Relaxed structures: P42/mnm MgF2(110) on Pbcn MgTe2O5(110)

4 cells of MgF2(110) on 1 of MgTe2O5(110), with [001] along [001]; the film is strained by −1.2% and −1.9% in the plane and +0.8% along its normal. The learned potential PET-MAD placed the film on the substrate, for up to three pairs of terminations. DFT then relaxed up to 6 Å on each side of the interface, with the rest of the substrate held and the rest of the film rigid, and the same atoms of each slab alone.

The interface (96 F, 64 Mg, 80 O and 32 Te atoms), relaxed in r2SCAN+rVV10:
272
Lattice="5.9394 0 0 0 12.8125 0 0 0 57.6" pbc="T T F"
O 5.033 2.162 6.787
O 4.38 5.747 6.751
O 3.872 8.57 6.787
O 4.528 12.153 6.753
Mg 4.424 3.891 7.351
Mg 4.486 10.297 7.352
Te 5.604 0.608 7.59
Te 3.306 7.014 7.592
O 2.667 3.514 8.154
O 0.304 9.923 8.155
O 5.152 4.279 9.173
O 3.75 10.682 9.171
O 4.622 0.672 9.294
O 4.297 7.09 9.292
Te 0.034 5.898 9.64
Te 2.935 12.303 9.639
Te 2.901 3.342 9.972
Te 0.069 9.751 9.973
O 1.518 1.948 10.194
O 1.449 8.354 10.196
O 1.851 4.83 10.479
O 1.12 11.24 10.477
Te 0.036 2.204 11.516
O 5.618 5.855 11.473
Te 2.933 8.611 11.516
O 3.293 12.257 11.473
O 0.307 0.555 12.336
O 2.661 6.961 12.335
Mg 1.485 5.295 12.456
Mg 1.485 11.702 12.456
O 1.09 3.225 12.71
O 1.88 9.631 12.71
O 4.059 1.948 12.875
O 4.85 8.354 12.875
Mg 4.455 6.284 13.129
Mg 4.455 12.69 13.129
O 3.265 4.608 13.288
O 5.644 11.014 13.288
Te 3.004 2.942 14.057
O 0.295 5.761 14.074
Te 5.905 9.349 14.057
O 2.674 12.167 14.074
O 4.85 0.397 15.15
O 4.059 6.804 15.15
O 4.455 3.219 15.408
O 4.455 9.625 15.408
Te 5.905 1.86 15.643
Te 3.004 8.267 15.643
Te 0.035 5.653 15.905
Te 2.935 12.06 15.905
O 1.485 4.295 16.141
O 1.485 10.701 16.141
O 1.88 0.71 16.399
O 1.09 7.117 16.399
O 5.644 1.753 17.475
Te 2.935 4.572 17.492
O 3.265 8.159 17.475
Te 0.035 10.978 17.492
O 2.674 2.906 18.261
O 0.295 9.312 18.261
Mg 1.485 1.23 18.419
Mg 1.485 7.636 18.419
O 1.88 5.566 18.673
O 1.09 11.972 18.673
O 4.85 4.289 18.838
O 4.059 10.695 18.838
Mg 4.455 2.218 19.093
Mg 4.455 8.625 19.093
O 3.265 0.542 19.251
O 5.644 6.949 19.251
O 0.295 1.695 20.037
Te 5.905 5.283 20.02
O 2.674 8.102 20.037
Te 3.004 11.69 20.02
O 4.059 2.738 21.113
O 4.85 9.145 21.113
O 4.455 5.56 21.371
O 4.455 11.966 21.371
Te 3.004 4.202 21.607
Te 5.905 10.608 21.607
Te 0.035 1.588 21.868
Te 2.935 7.994 21.868
O 1.485 0.23 22.104
O 1.485 6.636 22.104
O 1.09 3.051 22.362
O 1.88 9.457 22.362
O 3.265 4.094 23.438
O 5.644 10.5 23.438
Te 2.935 0.506 23.455
Te 0.035 6.913 23.455
O 0.295 5.247 24.224
O 2.674 11.653 24.224
Mg 1.485 3.571 24.382
Mg 1.485 9.977 24.382
O 1.88 1.501 24.636
O 1.09 7.907 24.636
O 4.85 0.224 24.802
O 4.059 6.63 24.802
Mg 4.401 4.552 25.02
Mg 4.508 10.958 25.02
O 5.575 2.87 25.165
O 3.335 9.277 25.164
Te 5.879 1.242 25.993
O 2.477 4.133 26.049
Te 3.032 7.649 25.994
O 0.496 10.539 26.05
O 4.608 4.981 26.986
O 4.304 11.388 26.986
O 4.399 1.401 27.344
O 4.511 7.809 27.345
Te 5.753 6.317 27.658
Te 3.156 12.722 27.658
Te 2.871 3.982 27.868
Te 0.101 10.389 27.869
O 0.895 3.264 28.087
O 2.077 9.67 28.089
O 2.247 5.553 28.633
O 0.725 11.959 28.636
O 5.358 5.905 29.383
O 3.555 12.308 29.382
Te 0.268 2.514 29.719
Te 2.709 8.922 29.72
O 1.728 1.438 29.934
O 1.25 7.845 29.936
Mg 1.171 5.87 30.366
Mg 1.804 12.276 30.369
O 0.761 3.838 30.996
O 2.215 10.245 30.998
F 2.778 6.362 31.808
F 0.204 12.767 31.808
F 0.101 6.382 31.967
F 2.881 12.789 31.966
F 4.524 2.134 32.753
F 4.397 8.54 32.753
Mg 4.521 0.152 32.949
Mg 4.4 6.558 32.949
Mg 0.098 3.477 32.952
Mg 2.884 9.883 32.952
F 1.522 2.108 33.083
F 4.432 4.6 33.057
F 1.46 8.514 33.084
F 4.489 11.006 33.056
Mg 3.013 3.315 33.227
Mg 5.909 9.721 33.227
Mg 1.499 0.176 33.294
Mg 1.483 6.581 33.293
F 1.595 4.636 33.418
F 1.387 11.043 33.419
F 3.083 0.257 34.445
F 5.865 0.259 34.427
F 3.056 6.665 34.427
F 5.838 6.662 34.445
F 5.916 3.296 35.047
F 3.007 9.703 35.047
F 3.023 3.234 35.138
F 5.899 9.64 35.138
F 1.489 5.269 36.336
F 1.494 11.676 36.336
Mg 2.994 0.14 36.409
Mg 5.937 0.132 36.407
F 1.488 1.393 36.405
Mg 1.48 3.328 36.378
Mg 4.482 3.322 36.423
F 4.457 5.255 36.392
Mg 2.985 6.538 36.407
Mg 5.929 6.547 36.408
F 1.495 7.799 36.405
Mg 1.503 9.734 36.378
Mg 4.44 9.728 36.423
F 4.465 11.662 36.392
F 4.474 1.399 36.496
F 4.448 7.805 36.496
F 0.007 3.337 37.709
F 2.977 3.337 37.709
F 0.007 9.743 37.709
F 2.977 9.743 37.709
F 0.007 0.129 38.383
F 2.977 0.129 38.383
F 0.007 6.535 38.383
F 2.977 6.535 38.383
Mg 1.492 0.132 39.681
Mg 4.462 0.132 39.681
F 1.492 2.063 39.677
F 4.462 2.063 39.677
Mg 0.007 3.335 39.681
Mg 2.977 3.335 39.681
F 1.492 4.607 39.684
F 4.462 4.607 39.684
Mg 1.492 6.538 39.681
Mg 4.462 6.538 39.681
F 1.492 8.469 39.677
F 4.462 8.469 39.677
Mg 0.007 9.741 39.681
Mg 2.977 9.741 39.681
F 1.492 11.013 39.684
F 4.462 11.013 39.684
F 0.007 0.134 40.978
F 2.977 0.134 40.978
F 0.007 6.54 40.978
F 2.977 6.54 40.978
F 0.007 3.332 41.653
F 2.977 3.332 41.653
F 0.007 9.738 41.653
F 2.977 9.738 41.653
Mg 0.007 0.132 42.95
Mg 2.977 0.132 42.95
Mg 1.492 3.335 42.95
Mg 4.462 3.335 42.95
F 1.492 5.266 42.946
F 4.462 5.266 42.946
Mg 0.007 6.538 42.95
Mg 2.977 6.538 42.95
Mg 1.492 9.741 42.95
Mg 4.462 9.741 42.95
F 1.492 11.672 42.946
F 4.462 11.672 42.946
F 1.492 1.403 42.953
F 4.462 1.403 42.953
F 1.492 7.81 42.953
F 4.462 7.81 42.953
F 0.007 3.337 44.247
F 2.977 3.337 44.247
F 0.007 9.743 44.247
F 2.977 9.743 44.247
F 0.007 0.129 44.922
F 2.977 0.129 44.922
F 0.007 6.535 44.922
F 2.977 6.535 44.922
Mg 1.491 0.132 46.185
Mg 4.461 0.132 46.185
F 1.49 2.061 46.225
F 4.46 2.061 46.225
F 1.49 4.61 46.237
F 4.46 4.61 46.237
Mg 1.491 6.539 46.185
Mg 4.461 6.539 46.185
F 1.49 8.467 46.225
F 4.46 8.467 46.225
F 1.49 11.016 46.237
F 4.46 11.016 46.237
Mg 0.006 3.334 46.273
Mg 2.975 3.334 46.273
Mg 0.006 9.741 46.273
Mg 2.975 9.741 46.273
F 0.007 0.138 47.496
F 2.976 0.138 47.496
F 0.007 6.544 47.496
F 2.976 6.544 47.496
F 0.008 3.328 48.255
F 2.977 3.328 48.255
F 0.008 9.735 48.255
F 2.977 9.735 48.255
Mg 0.007 0.132 49.401
Mg 2.977 0.132 49.401
Mg 0.007 6.538 49.401
Mg 2.977 6.538 49.401
F 1.492 1.351 49.635
F 4.462 1.351 49.635
F 1.491 5.316 49.614
F 4.461 5.316 49.614
F 1.492 7.757 49.635
F 4.462 7.757 49.635
F 1.491 11.723 49.614
F 4.461 11.723 49.614
Mg 1.493 3.334 49.675
Mg 4.463 3.334 49.675
Mg 1.493 9.74 49.675
Mg 4.463 9.74 49.675
F 0.008 3.34 50.845
F 2.978 3.34 50.845
F 0.008 9.747 50.845
F 2.978 9.747 50.845

The strained slab of P42/mnm MgF2(110) alone (96 F and 48 Mg atoms), relaxed in r2SCAN+rVV10:
144
Lattice="5.9394 0 0 0 12.8125 0 0 0 33.6" pbc="T T F"
F 0.008 0.127 7.269
F 2.978 0.127 7.269
F 0.008 6.533 7.269
F 2.978 6.533 7.269
Mg 1.493 0.128 8.424
Mg 4.463 0.128 8.424
Mg 1.493 6.534 8.424
Mg 4.463 6.534 8.424
F 1.493 2.111 8.497
F 4.463 2.111 8.497
F 1.493 4.551 8.499
F 4.463 4.551 8.499
F 1.493 8.518 8.497
F 4.463 8.518 8.497
F 1.493 10.957 8.499
F 4.463 10.957 8.499
Mg 0.008 3.331 8.704
Mg 2.978 3.331 8.704
Mg 0.008 9.737 8.704
Mg 2.978 9.737 8.704
F 0.008 0.129 9.859
F 2.978 0.129 9.859
F 0.008 6.535 9.859
F 2.978 6.535 9.859
F 0.008 3.329 10.617
F 2.978 3.329 10.617
F 0.008 9.736 10.617
F 2.978 9.736 10.617
Mg 0.008 0.127 11.837
Mg 2.978 0.127 11.837
Mg 0.008 6.533 11.837
Mg 2.978 6.533 11.837
F 1.493 1.401 11.883
F 4.463 1.401 11.883
Mg 1.493 3.33 11.926
Mg 4.463 3.33 11.926
F 1.493 5.259 11.879
F 4.463 5.259 11.879
F 1.493 7.808 11.883
F 4.463 7.808 11.883
Mg 1.493 9.737 11.926
Mg 4.463 9.737 11.926
F 1.493 11.665 11.879
F 4.463 11.665 11.879
F 0.008 3.332 13.194
F 2.978 3.332 13.194
F 0.008 9.739 13.194
F 2.978 9.739 13.194
F 0.008 0.124 13.868
F 2.978 0.124 13.868
F 0.008 6.53 13.868
F 2.978 6.53 13.868
Mg 1.493 0.127 15.165
Mg 4.463 0.127 15.165
F 1.493 2.058 15.162
F 4.463 2.058 15.162
Mg 0.009 3.33 15.165
Mg 2.978 3.33 15.165
F 1.493 4.602 15.169
F 4.463 4.602 15.169
Mg 1.493 6.533 15.165
Mg 4.463 6.533 15.165
F 1.493 8.464 15.162
F 4.463 8.464 15.162
Mg 0.009 9.736 15.165
Mg 2.978 9.736 15.165
F 1.493 11.008 15.169
F 4.463 11.008 15.169
F 0.008 0.129 16.463
F 2.978 0.129 16.463
F 0.008 6.535 16.463
F 2.978 6.535 16.463
F 0.008 3.327 17.137
F 2.978 3.327 17.137
F 0.008 9.733 17.137
F 2.978 9.733 17.137
Mg 0.009 0.127 18.435
Mg 2.978 0.127 18.435
F 1.493 1.399 18.438
F 4.463 1.399 18.438
Mg 1.493 3.33 18.434
Mg 4.463 3.33 18.434
F 1.493 5.261 18.431
F 4.463 5.261 18.431
Mg 0.009 6.533 18.435
Mg 2.978 6.533 18.435
F 1.493 7.805 18.438
F 4.463 7.805 18.438
Mg 1.493 9.736 18.434
Mg 4.463 9.736 18.434
F 1.493 11.668 18.431
F 4.463 11.668 18.431
F 0.008 3.332 19.732
F 2.978 3.332 19.732
F 0.008 9.739 19.732
F 2.978 9.739 19.732
F 0.008 0.124 20.407
F 2.978 0.124 20.407
F 0.008 6.53 20.407
F 2.978 6.53 20.407
Mg 1.493 0.128 21.67
Mg 4.462 0.128 21.67
F 1.492 2.056 21.71
F 4.461 2.056 21.71
F 1.492 4.605 21.721
F 4.462 4.605 21.721
Mg 1.493 6.534 21.67
Mg 4.462 6.534 21.67
F 1.492 8.462 21.71
F 4.461 8.462 21.71
F 1.492 11.011 21.721
F 4.462 11.011 21.721
Mg 0.007 3.33 21.757
Mg 2.977 3.33 21.757
Mg 0.007 9.736 21.757
Mg 2.977 9.736 21.757
F 0.008 0.133 22.981
F 2.978 0.133 22.981
F 0.008 6.539 22.981
F 2.978 6.539 22.981
F 0.009 3.323 23.74
F 2.979 3.323 23.74
F 0.009 9.73 23.74
F 2.979 9.73 23.74
Mg 0.009 0.127 24.885
Mg 2.978 0.127 24.885
Mg 0.009 6.533 24.885
Mg 2.978 6.533 24.885
F 1.493 1.346 25.119
F 4.463 1.346 25.119
F 1.493 5.312 25.098
F 4.462 5.312 25.098
F 1.493 7.752 25.119
F 4.463 7.752 25.119
F 1.493 11.718 25.098
F 4.462 11.718 25.098
Mg 1.494 3.329 25.16
Mg 4.464 3.329 25.16
Mg 1.494 9.735 25.16
Mg 4.464 9.735 25.16
F 0.009 3.336 26.33
F 2.979 3.336 26.33
F 0.009 9.742 26.33
F 2.979 9.742 26.33
